Relaxed structures from a DFT study of interstitial As at the Σ13 (510)[001] symmetric tilt grain boundary in diamond-cubic Si

They can include metastable forms and reference structures, such as a clean host or a free molecule. Learned potentials proposed many of the starting structures, and made any amorphous part.

A periodic cell (AsSi232, net moment 1 μB), relaxed in r2SCAN:
233
Lattice="10.8885 0 0 5.4442 13.8801 0 0 0 31.4618" pbc="T T T"
Si 5.031 6.422 0.24
Si 10.476 6.423 0.241
Si 5.788 10.141 0.307
Si 11.233 10.142 0.306
Si 4.013 8.533 0.54
Si 9.458 8.534 0.539
Si 5.893 2.293 1.035
Si 11.337 2.293 1.035
Si 3.279 4.962 0.962
Si 8.723 4.962 0.961
Si 6.957 6.302 1.757
Si 12.401 6.302 1.759
Si 7.991 12.915 2.013
Si 13.437 12.916 2.013
Si 6.296 11.193 2.33
Si 11.743 11.196 2.327
Si 4.532 3.694 2.434
Si 9.977 3.696 2.434
Si 8.391 8.021 2.631
Si 13.835 8.021 2.633
Si 1.568 1.04 2.768
Si 7.015 1.041 2.769
Si 9.868 12.283 3.335
Si 15.31 12.282 3.339
Si 5.799 5.304 3.508
Si 11.243 5.305 3.51
Si 3.042 2.572 3.869
Si 8.487 2.574 3.869
Si 7.224 9.67 3.852
Si 12.668 9.673 3.852
Si 4.362 6.982 4.316
Si 9.805 6.985 4.315
Si 0.244 0.058 4.434
Si 5.69 0.059 4.433
Si 1.754 4.223 5.003
Si 7.198 4.224 5.003
Si 8.601 11.183 4.992
Si 14.04 11.184 4.998
Si 5.781 8.574 5.382
Si 11.224 8.579 5.38
Si 4.37 1.603 5.554
Si 9.811 1.602 5.554
Si 3.071 5.898 5.983
Si 8.514 5.901 5.981
Si 7.153 12.817 5.954
Si 12.587 12.817 5.963
Si 5.779 3.197 6.583
Si 11.224 3.192 6.583
Si 4.497 10.137 6.581
Si 9.937 10.139 6.584
Si 7.126 7.495 7.021
Si 12.572 7.499 7.013
Si 3.039 0.501 7.121
Si 8.476 0.502 7.121
Si 4.421 4.844 7.591
Si 9.864 4.84 7.582
Si 5.833 11.771 7.609
Si 11.26 11.776 7.623
Si 8.536 9.058 8.127
Si 13.984 9.057 8.124
Si 1.701 2.107 8.177
Si 7.131 2.105 8.182
Si 5.758 6.454 8.641
Si 11.203 6.451 8.624
Si 9.852 13.335 8.739
Si 15.32 13.332 8.708
Si 3.056 3.752 9.187
Si 8.494 3.753 9.174
Si 7.219 10.695 9.172
Si 12.665 10.694 9.162
Si 11.241 1.048 9.777
Si 5.781 1.053 9.794
Si 4.421 8.024 9.791
Si 9.864 8.009 9.777
Si 7.084 5.344 10.209
Si 12.539 5.365 10.194
Si 13.99 12.25 10.333
Si 8.513 12.251 10.376
Si 9.918 2.726 10.75
Si 11.324 9.631 10.741
Si 4.446 2.717 10.797
Si 5.875 9.657 10.764
Si 2.978 6.901 11.322
Si 8.406 6.902 11.311
Si 7.089 13.841 11.443
Si 12.6 13.842 11.392
Si 5.748 4.38 11.895
Si 11.19 4.394 11.856
Si 9.973 11.149 11.889
Si 4.503 11.172 11.911
Si 3.055 1.615 12.318
Si 8.527 1.663 12.264
Si 7.149 8.557 12.418
Si 12.597 8.554 12.414
Si 4.289 5.925 12.998
Si 9.724 5.932 12.98
Si 11.277 12.734 13.047
Si 5.687 12.821 13.131
Si 1.76 3.272 13.329
Si 7.252 3.281 13.333
Si 9.042 9.625 13.411
Si 14.467 9.645 13.435
Si 5.275 7.927 13.75
Si 10.728 7.918 13.738
Si 4.441 0.545 13.869
Si 9.631 0.602 14.026
Si 3.148 4.653 14.732
Si 8.489 4.793 14.721
Si 6.025 1.997 14.805
Si 11.095 2.252 14.757
Si 6.755 12.235 15.192
Si 12.196 12.264 15.223
Si 8.501 10.608 15.446
Si 7.729 0.507 15.549
Si 13.985 10.686 15.477
Si 2.921 0.015 15.563
As 2.191 2.17 15.95
Si 5.035 3.733 16.045
Si 10.302 3.96 16.05
Si 5.765 7.485 15.985
Si 11.267 7.498 15.962
Si 6.764 5.387 16.286
Si 12.25 5.377 16.261
Si 7.561 8.891 16.707
Si 13.018 8.946 16.703
Si 10.393 11.562 16.743
Si 4.999 11.6 16.785
Si 3.869 7.596 17.506
Si 9.343 7.572 17.492
Si 8.318 0.964 17.751
Si 2.901 0.937 17.912
Si 9.991 2.707 18.038
Si 4.601 2.675 18.113
Si 6.335 10.18 18.182
Si 11.761 10.191 18.179
Si 2.445 5.857 18.358
Si 7.901 5.854 18.362
Si 9.306 12.751 18.536
Si 14.739 12.845 18.515
Si 0.956 1.596 19.118
Si 6.466 1.587 19.103
Si 10.499 8.57 19.247
Si 5.051 8.578 19.251
Si 3.625 4.215 19.591
Si 9.067 4.202 19.595
Si 7.812 11.272 19.65
Si 13.259 11.308 19.61
Si 6.492 6.896 20.054
Si 11.935 6.892 20.057
Si 10.618 13.811 20.18
Si 16.034 13.822 20.208
Si 2.254 2.706 20.746
Si 14.545 9.659 20.749
Si 7.717 2.69 20.763
Si 9.108 9.63 20.764
Si 5.071 5.306 21.125
Si 10.514 5.301 21.125
Si 6.482 12.277 21.311
Si 11.939 12.273 21.307
Si 3.709 1.062 21.7
Si 9.153 1.06 21.74
Si 7.782 7.963 21.733
Si 13.228 7.977 21.722
Si 6.36 3.745 22.331
Si 11.806 3.751 22.338
Si 5.071 10.684 22.335
Si 10.524 10.68 22.332
Si 3.73 6.386 22.767
Si 9.172 6.374 22.771
Si 7.822 13.381 22.867
Si 13.259 13.377 22.883
Si 6.435 9.034 23.329
Si 11.882 9.031 23.331
Si 5.039 2.104 23.365
Si 10.494 2.107 23.381
Si 2.321 4.829 23.882
Si 7.763 4.818 23.881
Si 9.16 11.775 23.922
Si 14.601 11.774 23.931
Si 5.098 7.43 24.386
Si 10.542 7.427 24.384
Si 1.014 0.547 24.488
Si 6.444 0.547 24.488
Si 3.643 3.187 24.914
Si 9.088 3.185 24.921
Si 7.798 10.125 24.92
Si 13.242 10.122 24.926
Si 6.438 5.867 25.54
Si 11.882 5.869 25.543
Si 5.067 12.833 25.527
Si 10.505 12.832 25.528
Si 9.21 8.534 25.949
Si 3.766 8.532 25.953
Si 2.358 1.629 26.122
Si 7.798 1.627 26.121
Si 4.985 4.234 26.502
Si 10.429 4.236 26.506
Si 6.383 11.156 26.503
Si 11.824 11.156 26.504
Si 7.89 6.99 27.071
Si 13.335 6.99 27.074
Si 3.773 0.038 27.193
Si 9.218 0.037 27.19
Si 5.093 9.506 27.636
Si 10.536 9.505 27.636
Si 6.357 2.725 27.651
Si 11.802 2.725 27.65
Si 7.78 12.239 27.997
Si 13.225 12.238 27.996
Si 3.716 5.333 28.163
Si 9.16 5.336 28.164
Si 6.567 7.974 28.736
Si 12.011 7.975 28.737
Si 5.19 1.078 28.874
Si 10.633 1.079 28.872
Si 9.047 10.63 29.071
Si 14.492 10.63 29.071
Si 1.84 4.249 29.174
Si 7.284 4.249 29.173
Si 5.589 5.969 29.49
Si 11.033 5.97 29.491
Si 6.622 13.239 29.747
Si 12.067 13.239 29.746
Si 7.687 9.23 30.47
Si 13.131 9.23 30.47
Si 4.856 11.9 30.543
Si 10.3 11.9 30.542
Si 4.123 1.593 30.965
Si 9.567 1.594 30.965
Si 2.348 3.202 31.198
Si 7.793 3.202 31.198
Si 8.548 13.363 31.263
Si 13.993 13.364 31.262

A periodic cell (AsSi232, net moment 1 μB), relaxed in r2SCAN:
233
Lattice="10.8885 0 0 5.4442 13.8801 0 0 0 31.4618" pbc="T T T"
Si 5.007 6.447 0.196
Si 10.451 6.447 0.197
Si 5.765 10.165 0.262
Si 11.209 10.166 0.26
Si 3.991 8.558 0.492
Si 9.437 8.559 0.489
Si 3.255 4.987 0.913
Si 8.699 4.987 0.915
Si 5.872 2.316 0.985
Si 11.312 2.316 0.985
Si 6.934 6.33 1.706
Si 12.379 6.328 1.706
Si 7.966 12.938 1.965
Si 13.408 12.943 1.963
Si 6.272 11.222 2.278
Si 11.715 11.223 2.277
Si 4.515 3.719 2.377
Si 9.954 3.718 2.384
Si 13.81 8.047 2.578
Si 8.367 8.051 2.573
Si 1.543 1.063 2.713
Si 6.987 1.065 2.72
Si 9.839 12.306 3.29
Si 15.285 12.315 3.276
Si 5.774 5.331 3.452
Si 11.222 5.328 3.453
Si 3.023 2.592 3.799
Si 8.463 2.593 3.813
Si 7.203 9.701 3.795
Si 12.643 9.699 3.792
Si 9.783 7.013 4.245
Si 4.34 7.013 4.255
Si 0.221 0.082 4.377
Si 5.66 0.081 4.381
Si 1.749 4.247 4.929
Si 7.173 4.245 4.937
Si 8.57 11.209 4.95
Si 14.014 11.218 4.924
Si 5.759 8.608 5.315
Si 11.196 8.608 5.315
Si 4.332 1.623 5.492
Si 9.79 1.623 5.497
Si 3.048 5.933 5.915
Si 8.492 5.925 5.898
Si 7.117 12.843 5.91
Si 12.558 12.834 5.903
Si 5.74 3.217 6.504
Si 11.226 3.211 6.498
Si 4.473 10.183 6.499
Si 9.913 10.159 6.534
Si 7.11 7.523 6.94
Si 12.549 7.537 6.943
Si 3.01 0.521 7.069
Si 8.451 0.514 7.055
Si 4.4 4.875 7.512
Si 9.876 4.869 7.464
Si 5.788 11.801 7.567
Si 11.235 11.796 7.572
Si 13.955 9.12 8.027
Si 1.668 2.125 8.119
Si 7.092 2.115 8.083
Si 8.513 9.071 8.073
Si 11.171 6.492 8.545
Si 5.746 6.486 8.551
Si 9.824 13.349 8.682
Si 15.259 13.353 8.68
Si 8.499 3.755 9
Si 3.035 3.779 9.098
Si 7.19 10.707 9.103
Si 12.639 10.728 9.125
Si 5.766 1.067 9.718
Si 11.199 1.062 9.719
Si 4.407 8.091 9.657
Si 9.853 8.051 9.742
Si 7.173 5.376 10.027
Si 12.502 5.383 10.092
Si 8.482 12.247 10.31
Si 13.921 12.288 10.338
Si 9.818 2.728 10.635
Si 4.452 2.751 10.678
Si 5.846 9.688 10.704
Si 11.302 9.684 10.723
Si 2.923 6.996 11.13
Si 8.393 6.926 11.26
Si 7.051 0.002 11.409
Si 7.049 13.82 11.363
Si 5.873 4.396 11.666
Si 11.054 4.427 11.689
Si 4.475 11.188 11.875
Si 9.925 11.194 11.876
Si 3.016 1.636 12.143
Si 8.474 1.693 12.228
Si 7.127 8.584 12.36
Si 12.573 8.568 12.378
Si 4.443 6.012 12.545
Si 9.697 5.936 12.937
Si 1.577 3.221 13.03
Si 5.646 12.842 13.101
Si 11.073 12.87 13.104
Si 7.204 3.32 13.298
Si 14.45 9.644 13.395
Si 9.013 9.651 13.398
Si 5.261 7.909 13.685
Si 10.713 7.904 13.725
As 3.48 4.326 13.827
Si 4.195 0.747 13.959
Si 9.661 0.705 13.977
Si 8.615 4.679 14.697
Si 5.921 2.123 14.813
Si 11.449 2.057 14.758
Si 6.728 12.344 15.2
Si 12.166 12.344 15.191
Si 8.517 10.732 15.422
Si 13.93 10.694 15.424
Si 2.306 0.591 15.498
Si 7.703 0.604 15.494
Si 3.375 5.244 15.924
Si 5.886 7.474 15.902
Si 10.441 3.716 16.044
Si 11.222 7.479 15.977
Si 6.967 5.409 16.317
Si 5.23 3.804 16.355
Si 12.047 5.354 16.622
Si 13.008 8.91 16.648
Si 7.591 8.97 16.643
Si 4.945 11.605 16.726
Si 10.416 11.612 16.74
Si 3.831 7.435 17.347
Si 9.346 7.67 17.511
Si 2.874 0.999 17.734
Si 8.261 0.951 17.739
Si 9.953 2.656 18.064
Si 6.275 10.17 18.12
Si 11.786 10.198 18.142
Si 4.601 2.667 18.238
Si 7.971 5.934 18.394
Si 9.261 12.843 18.477
Si 14.717 12.843 18.479
Si 13.201 5.92 18.602
Si 0.982 1.614 19.058
Si 5.003 8.512 19.144
Si 6.447 1.542 19.17
Si 10.505 8.639 19.266
Si 9.081 4.225 19.583
Si 7.766 11.308 19.571
Si 13.257 11.312 19.588
Si 3.588 4.231 19.667
Si 6.475 6.91 20.036
Si 16.038 13.838 20.144
Si 11.864 6.972 20.219
Si 10.577 13.778 20.189
Si 14.537 9.632 20.683
Si 9.07 9.691 20.733
Si 2.224 2.691 20.759
Si 7.714 2.718 20.757
Si 5.065 5.329 21.142
Si 10.474 5.307 21.169
Si 6.46 12.289 21.265
Si 11.917 12.253 21.29
Si 3.689 1.057 21.702
Si 9.159 1.078 21.698
Si 7.759 8.001 21.701
Si 13.223 8.035 21.789
Si 6.349 3.76 22.329
Si 11.785 3.752 22.344
Si 5.053 10.685 22.276
Si 10.493 10.692 22.328
Si 3.719 6.409 22.776
Si 9.123 6.4 22.772
Si 7.79 13.383 22.846
Si 13.246 13.394 22.835
Si 5.023 2.116 23.348
Si 6.414 9.055 23.304
Si 10.468 2.113 23.371
Si 11.854 9.07 23.36
Si 2.306 4.841 23.869
Si 7.73 4.842 23.884
Si 9.134 11.793 23.908
Si 14.582 11.784 23.88
Si 10.518 7.441 24.372
Si 5.085 7.457 24.38
Si 0.99 0.555 24.467
Si 6.435 0.56 24.455
Si 3.627 3.2 24.894
Si 9.064 3.203 24.901
Si 7.775 10.142 24.898
Si 13.221 10.164 24.925
Si 6.411 5.889 25.537
Si 11.86 5.883 25.522
Si 5.04 12.841 25.49
Si 10.486 12.857 25.501
Si 3.743 8.561 25.933
Si 9.185 8.552 25.928
Si 2.337 1.645 26.094
Si 7.775 1.644 26.093
Si 4.959 4.252 26.483
Si 10.408 4.252 26.48
Si 6.357 11.172 26.475
Si 11.8 11.189 26.491
Si 13.313 7.012 27.044
Si 7.87 7.012 27.052
Si 3.754 0.061 27.163
Si 9.197 0.054 27.154
Si 6.335 2.743 27.621
Si 11.782 2.743 27.619
Si 5.071 9.528 27.614
Si 10.514 9.528 27.608
Si 7.757 12.262 27.96
Si 13.2 12.269 27.973
Si 3.691 5.355 28.134
Si 9.139 5.354 28.135
Si 6.543 7.997 28.709
Si 11.987 7.997 28.704
Si 5.165 1.102 28.841
Si 10.612 1.097 28.833
Si 9.022 10.655 29.034
Si 14.467 10.656 29.038
Si 1.816 4.27 29.138
Si 7.262 4.27 29.137
Si 5.567 5.989 29.452
Si 11.012 5.989 29.454
Si 6.6 13.262 29.709
Si 12.043 13.27 29.717
Si 7.663 9.256 30.432
Si 13.107 9.254 30.432
Si 4.832 11.926 30.506
Si 10.277 11.926 30.502
Si 4.098 1.617 30.926
Si 9.544 1.619 30.919
Si 2.324 3.223 31.158
Si 7.771 3.224 31.156
Si 8.526 13.387 31.22
Si 13.97 13.392 31.221

A periodic cell (AsSi232, net moment 1 μB), relaxed in r2SCAN:
233
Lattice="10.8885 0 0 5.4442 13.8801 0 0 0 31.4618" pbc="T T T"
Si 5.061 6.432 0.215
Si 10.505 6.431 0.214
Si 5.812 10.151 0.276
Si 11.256 10.152 0.277
Si 4.039 8.542 0.508
Si 9.484 8.542 0.506
Si 3.314 4.965 0.933
Si 8.758 4.965 0.935
Si 5.931 2.293 1.003
Si 11.372 2.294 1.004
Si 6.993 6.306 1.727
Si 12.437 6.306 1.726
Si 8.03 12.912 1.984
Si 13.473 12.912 1.986
Si 6.335 11.193 2.298
Si 11.778 11.192 2.301
Si 4.577 3.695 2.397
Si 10.015 3.693 2.403
Si 8.43 8.023 2.599
Si 13.872 8.021 2.601
Si 1.611 1.037 2.736
Si 7.053 1.036 2.739
Si 9.905 12.278 3.311
Si 15.35 12.277 3.307
Si 5.842 5.301 3.477
Si 11.289 5.298 3.475
Si 3.1 2.561 3.827
Si 8.532 2.563 3.837
Si 7.265 9.67 3.819
Si 12.707 9.667 3.822
Si 4.407 6.983 4.28
Si 9.851 6.98 4.276
Si 0.292 0.048 4.4
Si 5.737 0.047 4.406
Si 1.821 4.214 4.95
Si 7.247 4.216 4.965
Si 8.64 11.174 4.969
Si 14.086 11.174 4.964
Si 5.828 8.573 5.346
Si 11.27 8.565 5.351
Si 4.42 1.593 5.522
Si 9.864 1.59 5.518
Si 3.124 5.893 5.944
Si 8.568 5.89 5.938
Si 7.189 12.806 5.933
Si 12.635 12.799 5.934
Si 5.837 3.182 6.548
Si 11.305 3.173 6.52
Si 4.54 10.131 6.552
Si 9.98 10.12 6.555
Si 7.178 7.489 6.974
Si 12.625 7.489 6.984
Si 3.093 0.48 7.085
Si 8.536 0.478 7.083
Si 4.479 4.835 7.544
Si 9.964 4.83 7.501
Si 11.314 11.744 7.595
Si 5.864 11.761 7.596
Si 1.756 2.084 8.134
Si 7.207 2.086 8.133
Si 8.584 9.037 8.102
Si 14.034 9.047 8.096
Si 5.822 6.442 8.592
Si 11.261 6.44 8.597
Si 9.906 13.302 8.695
Si 15.344 13.317 8.712
Si 3.115 3.734 9.128
Si 8.633 3.719 9.076
Si 7.258 10.67 9.142
Si 12.709 10.67 9.157
Si 0.413 1.026 9.745
Si 5.856 1.011 9.728
Si 4.471 8.005 9.754
Si 9.926 8.003 9.761
Si 7.265 5.333 10.055
Si 12.599 5.333 10.155
Si 8.565 12.217 10.334
Si 13.999 12.233 10.353
Si 4.542 2.688 10.687
Si 9.995 2.71 10.721
Si 5.912 9.636 10.739
Si 11.382 9.608 10.756
Si 3.036 6.864 11.283
Si 8.483 6.881 11.288
Si 7.148 13.804 11.399
Si 12.582 13.829 11.417
Si 5.973 4.311 11.667
Si 11.273 4.379 11.85
Si 4.534 11.137 11.903
Si 9.995 11.13 11.883
Si 3.138 1.605 12.196
Si 8.592 1.626 12.217
Si 7.192 8.529 12.388
Si 12.624 8.485 12.441
Si 4.571 5.821 12.717
Si 9.793 5.902 12.972
Si 5.721 12.799 13.101
Si 11.151 12.793 13.098
Si 1.879 3.226 13.253
Si 7.313 3.235 13.266
Si 9.037 9.633 13.417
Si 14.502 9.584 13.416
Si 5.317 7.855 13.693
Si 10.72 7.909 13.787
Si 4.278 0.635 13.978
Si 9.759 0.656 13.973
Si 3.621 4.437 14.346
Si 6.096 1.933 14.749
Si 8.623 4.66 14.677
Si 11.516 2.027 14.785
As 2.613 6.347 15.117
Si 6.734 12.308 15.215
Si 12.2 12.274 15.192
Si 13.939 10.636 15.443
Si 8.501 10.696 15.443
Si 2.341 0.529 15.503
Si 7.828 0.486 15.483
Si 5.801 7.466 15.943
Si 5.214 3.677 15.996
Si 10.458 3.727 16.012
Si 10.997 7.627 16.104
Si 6.882 5.377 16.245
Si 11.88 5.529 16.592
Si 7.461 9.013 16.692
Si 12.925 8.956 16.725
Si 4.912 11.632 16.739
Si 10.397 11.624 16.743
Si 3.803 7.561 17.427
Si 9.167 7.74 17.591
Si 2.852 0.996 17.722
Si 8.272 0.985 17.721
Si 4.531 2.731 18.027
Si 9.964 2.693 18.046
Si 6.226 10.251 18.168
Si 11.729 10.259 18.195
Si 7.876 5.897 18.368
Si 2.362 5.931 18.485
Si 9.265 12.87 18.483
Si 14.698 12.876 18.49
Si 0.972 1.625 19.047
Si 6.403 1.638 19.051
Si 4.993 8.582 19.202
Si 10.467 8.653 19.289
Si 3.599 4.245 19.572
Si 9.069 4.249 19.567
Si 7.776 11.34 19.586
Si 13.24 11.351 19.615
Si 6.449 6.927 20.036
Si 11.887 6.973 20.143
Si 16.036 13.854 20.147
Si 10.591 13.854 20.151
Si 2.244 2.717 20.715
Si 7.69 2.734 20.707
Si 14.522 9.68 20.725
Si 9.063 9.718 20.765
Si 5.043 5.336 21.11
Si 10.489 5.332 21.134
Si 6.467 12.317 21.278
Si 11.913 12.324 21.291
Si 3.7 1.092 21.686
Si 9.145 1.103 21.679
Si 7.756 8.01 21.701
Si 13.21 8.039 21.762
Si 6.35 3.778 22.302
Si 11.802 3.774 22.31
Si 5.062 10.714 22.299
Si 10.5 10.738 22.33
Si 3.713 6.418 22.758
Si 9.143 6.417 22.756
Si 7.808 13.413 22.844
Si 13.258 13.422 22.847
Si 5.036 2.136 23.343
Si 10.479 2.136 23.343
Si 6.419 9.067 23.309
Si 11.857 9.091 23.342
Si 2.313 4.851 23.86
Si 7.747 4.851 23.86
Si 9.144 11.82 23.918
Si 14.594 11.809 23.895
Si 5.092 7.458 24.368
Si 10.53 7.459 24.365
Si 1.001 0.579 24.459
Si 6.449 0.583 24.463
Si 3.643 3.216 24.893
Si 9.083 3.218 24.891
Si 7.792 10.153 24.899
Si 13.238 10.168 24.916
Si 6.431 5.895 25.523
Si 11.876 5.896 25.517
Si 5.065 12.858 25.497
Si 10.509 12.869 25.51
Si 3.761 8.565 25.93
Si 9.204 8.562 25.93
Si 2.357 1.654 26.094
Si 7.803 1.656 26.096
Si 4.986 4.257 26.483
Si 10.43 4.259 26.479
Si 6.381 11.183 26.48
Si 11.825 11.193 26.493
Si 7.894 7.012 27.048
Si 13.338 7.013 27.045
Si 3.778 0.068 27.171
Si 9.225 0.063 27.163
Si 6.365 2.749 27.627
Si 11.807 2.749 27.623
Si 5.099 9.527 27.611
Si 10.544 9.527 27.611
Si 7.792 12.258 27.97
Si 13.237 12.264 27.978
Si 3.723 5.359 28.14
Si 9.168 5.359 28.14
Si 6.574 7.995 28.711
Si 12.019 7.995 28.71
Si 5.204 1.098 28.849
Si 10.65 1.094 28.844
Si 9.061 10.65 29.045
Si 14.504 10.651 29.046
Si 1.852 4.266 29.148
Si 7.298 4.268 29.149
Si 5.602 5.987 29.464
Si 11.047 5.986 29.463
Si 6.641 13.257 29.721
Si 12.085 13.262 29.728
Si 7.707 9.243 30.441
Si 13.151 9.243 30.442
Si 4.878 11.913 30.516
Si 10.323 11.913 30.515
Si 4.148 1.605 30.941
Si 9.594 1.604 30.938
Si 2.375 3.212 31.168
Si 7.822 3.211 31.167
Si 8.573 13.374 31.235
Si 14.017 13.376 31.238

A periodic cell (AsSi232, net moment 1 μB), relaxed in r2SCAN:
233
Lattice="10.8885 0 0 5.4442 13.8801 0 0 0 31.4618" pbc="T T T"
Si 5.036 6.427 0.209
Si 10.481 6.428 0.212
Si 5.799 10.145 0.281
Si 11.243 10.145 0.278
Si 4.022 8.539 0.512
Si 9.467 8.54 0.511
Si 3.28 4.971 0.93
Si 8.725 4.971 0.932
Si 5.895 2.304 1.008
Si 11.337 2.302 1.004
Si 6.956 6.311 1.726
Si 12.402 6.31 1.729
Si 7.989 12.924 1.985
Si 13.431 12.929 1.98
Si 6.293 11.205 2.302
Si 11.737 11.208 2.297
Si 4.529 3.705 2.404
Si 9.975 3.704 2.406
Si 8.385 8.035 2.597
Si 13.832 8.033 2.6
Si 1.56 1.048 2.735
Si 7.009 1.051 2.741
Si 9.859 12.29 3.311
Si 15.302 12.297 3.302
Si 5.79 5.318 3.475
Si 11.235 5.319 3.478
Si 3.024 2.586 3.828
Si 8.479 2.586 3.839
Si 7.217 9.682 3.825
Si 12.66 9.685 3.818
Si 4.353 6.997 4.284
Si 9.793 6.999 4.277
Si 0.233 0.071 4.402
Si 5.677 0.07 4.402
Si 1.741 4.236 4.972
Si 7.184 4.236 4.968
Si 8.583 11.197 4.972
Si 14.027 11.204 4.956
Si 11.205 8.598 5.342
Si 5.768 8.59 5.353
Si 4.34 1.61 5.508
Si 9.8 1.613 5.526
Si 3.052 5.92 5.946
Si 8.497 5.92 5.939
Si 7.126 12.83 5.933
Si 12.572 12.829 5.932
Si 5.74 3.205 6.526
Si 4.478 10.161 6.537
Si 11.206 3.21 6.553
Si 9.922 10.152 6.56
Si 7.114 7.511 6.992
Si 12.547 7.52 6.973
Si 3.015 0.516 7.088
Si 8.461 0.512 7.091
Si 4.4 4.86 7.545
Si 9.838 4.862 7.54
Si 5.795 11.788 7.59
Si 11.241 11.794 7.596
Si 1.675 2.119 8.148
Si 7.082 2.106 8.112
Si 8.518 9.078 8.108
Si 13.951 9.097 8.066
Si 5.735 6.467 8.601
Si 11.173 6.479 8.586
Si 15.276 13.342 8.708
Si 9.827 13.351 8.705
Si 3.035 3.774 9.138
Si 8.418 3.765 9.083
Si 7.194 10.719 9.144
Si 12.639 10.718 9.145
Si 4.394 8.062 9.704
Si 5.765 1.062 9.754
Si 11.213 1.059 9.75
Si 9.845 8.036 9.769
Si 12.501 5.372 10.142
Si 7.06 5.362 10.176
Si 8.483 12.283 10.346
Si 13.931 12.273 10.355
Si 9.799 2.707 10.636
Si 4.445 2.743 10.727
Si 5.844 9.668 10.72
Si 11.295 9.677 10.738
Si 2.94 6.959 11.21
Si 8.379 6.915 11.293
Si 1.637 0.001 11.433
Si 12.503 13.861 11.427
Si 11.038 4.377 11.699
Si 5.741 4.374 11.867
Si 4.492 11.179 11.887
Si 9.922 11.194 11.885
Si 8.491 1.659 12.239
Si 3.055 1.707 12.259
Si 7.118 8.575 12.38
Si 12.579 8.575 12.39
Si 4.284 5.997 12.841
Si 9.715 5.928 12.943
Si 1.578 3.287 13.127
Si 5.69 12.811 13.112
Si 11.093 12.838 13.117
Si 7.232 3.276 13.335
Si 14.46 9.649 13.412
Si 9.001 9.651 13.393
Si 5.268 7.931 13.728
Si 10.699 7.931 13.712
Si 9.694 0.641 13.968
Si 4.236 0.712 14.022
Si 2.642 5.049 14.239
Si 8.635 4.667 14.69
Si 6.1 1.929 14.837
Si 11.444 1.998 14.77
Si 6.758 12.305 15.218
Si 12.179 12.268 15.199
Si 8.513 10.672 15.441
Si 13.961 10.675 15.446
Si 7.821 0.457 15.51
Si 2.327 0.561 15.536
As 3.3 3.535 15.83
Si 5.822 7.436 15.944
Si 10.494 3.743 15.997
Si 11.194 7.571 15.962
Si 12.161 5.445 16.204
Si 6.985 5.404 16.299
Si 5.542 3.554 16.38
Si 7.563 8.927 16.675
Si 13.035 8.921 16.672
Si 4.985 11.587 16.742
Si 10.43 11.562 16.751
Si 3.913 7.566 17.461
Si 9.351 7.663 17.518
Si 8.363 0.935 17.739
Si 2.961 0.943 17.759
Si 10.052 2.674 18.038
Si 6.329 10.187 18.154
Si 11.816 10.194 18.163
Si 4.763 2.554 18.292
Si 2.501 5.819 18.283
Si 8.006 5.895 18.389
Si 9.324 12.795 18.504
Si 14.789 12.827 18.499
Si 1.061 1.596 19.051
Si 6.58 1.457 19.232
Si 5.081 8.557 19.217
Si 10.563 8.593 19.258
Si 3.69 4.194 19.574
Si 9.137 4.191 19.58
Si 7.848 11.273 19.6
Si 13.309 11.301 19.603
Si 6.534 6.894 20.042
Si 11.99 6.872 20.014
Si 10.655 13.721 20.212
Si 16.122 13.82 20.152
Si 2.313 2.689 20.726
Si 14.586 9.637 20.725
Si 7.811 2.677 20.79
Si 9.144 9.641 20.75
Si 5.12 5.297 21.11
Si 10.575 5.289 21.108
Si 11.982 12.21 21.325
Si 6.533 12.265 21.28
Si 3.761 1.041 21.692
Si 9.249 1.042 21.723
Si 7.824 7.964 21.713
Si 13.269 7.957 21.696
Si 6.409 3.734 22.317
Si 11.861 3.732 22.317
Si 10.558 10.644 22.346
Si 5.114 10.675 22.305
Si 3.776 6.376 22.748
Si 9.216 6.366 22.744
Si 7.863 13.367 22.851
Si 13.314 13.368 22.853
Si 5.086 2.094 23.349
Si 6.475 9.029 23.31
Si 11.921 8.995 23.317
Si 10.556 2.094 23.376
Si 2.366 4.818 23.861
Si 7.804 4.816 23.863
Si 9.197 11.766 23.914
Si 14.643 11.761 23.905
Si 5.136 7.426 24.366
Si 10.577 7.405 24.372
Si 1.062 0.531 24.479
Si 6.495 0.538 24.463
Si 3.685 3.177 24.894
Si 9.128 3.176 24.897
Si 7.831 10.119 24.906
Si 13.277 10.111 24.899
Si 6.475 5.863 25.52
Si 11.918 5.851 25.524
Si 5.101 12.823 25.507
Si 10.546 12.83 25.508
Si 3.799 8.526 25.932
Si 9.243 8.524 25.928
Si 2.399 1.623 26.107
Si 7.834 1.624 26.099
Si 5.019 4.231 26.48
Si 10.46 4.226 26.486
Si 6.412 11.148 26.485
Si 11.857 11.147 26.477
Si 7.92 6.988 27.052
Si 13.363 6.986 27.051
Si 3.811 0.034 27.174
Si 9.249 0.032 27.166
Si 6.388 2.721 27.627
Si 11.832 2.717 27.629
Si 5.118 9.503 27.617
Si 10.563 9.504 27.612
Si 7.806 12.24 27.973
Si 13.249 12.237 27.969
Si 3.742 5.328 28.138
Si 9.187 5.33 28.14
Si 6.59 7.972 28.714
Si 12.034 7.972 28.712
Si 10.655 1.077 28.849
Si 5.214 1.081 28.852
Si 9.068 10.629 29.044
Si 14.512 10.63 29.047
Si 1.862 4.248 29.148
Si 7.306 4.25 29.148
Si 5.609 5.969 29.464
Si 11.055 5.969 29.466
Si 6.641 13.238 29.721
Si 12.086 13.238 29.717
Si 7.701 9.235 30.444
Si 13.145 9.234 30.444
Si 4.871 11.903 30.518
Si 10.316 11.903 30.515
Si 4.134 1.597 30.939
Si 9.576 1.599 30.934
Si 2.357 3.203 31.173
Si 7.801 3.205 31.173
Si 8.563 13.365 31.237
Si 14.005 13.367 31.233
